Relaxed structures: P-3m1 La2O3(0001) on Fm-3m HfO2(111)

3 cells of La2O3(0001) on 4 of HfO2(111), with [01-10] along [10-1]; the film is strained by +4.8% and +4.8% in the plane and −6.7% along its normal. The learned potential PET-MAD placed the film on the substrate, for up to three pairs of terminations. DFT then relaxed up to 6 Å on each side of the interface, with the rest of the substrate held and the rest of the film rigid, and the same atoms of each slab alone.

The strained slab of P-3m1 La2O3(0001) alone (18 La and 27 O atoms), relaxed in r2SCAN+rVV10:
45
Lattice="7.1247 0 0 -3.5624 6.1702 0 0 0 28.8" pbc="T T F"
O 3.546 2.049 6.633
O -0.016 4.106 7.451
O 3.546 6.163 7.457
La 4.643 0.149 7.558
La 1.352 2.05 7.558
La 4.644 3.948 7.558
O 2.58 0.372 8.915
O 5.481 2.051 8.914
O 2.578 3.724 8.914
La -0.016 4.107 10.308
La 3.547 6.163 10.307
La 3.547 2.049 10.389
O 1.028 2.05 10.905
O -2.318 4.231 10.905
O 1.244 6.039 10.905
O 3.546 2.05 12.732
O -0.016 4.107 12.732
O 3.546 6.163 12.732
La 1.174 2.05 13.31
La 4.736 4.107 13.31
La 1.174 6.164 13.31
O 5.921 2.048 14.684
O 2.359 4.105 14.684
O -1.204 6.161 14.684
La 3.55 2.05 16.056
La -0.012 4.107 16.056
La 3.55 6.164 16.056
O 1.175 2.05 16.637
O 4.737 4.106 16.637
O 1.174 6.163 16.637
O 3.55 2.051 18.403
O -0.012 4.108 18.403
O 3.55 6.165 18.403
La 1.174 2.047 18.993
La 4.736 4.104 18.993
La 1.174 6.161 18.993
O 2.368 0 20.329
O 5.93 2.057 20.329
O 2.368 4.113 20.329
La 3.556 2.046 21.747
La -0.007 4.103 21.747
La 3.556 6.159 21.747
O 1.181 2.049 22.244
O 4.743 4.106 22.244
O 1.181 6.162 22.244
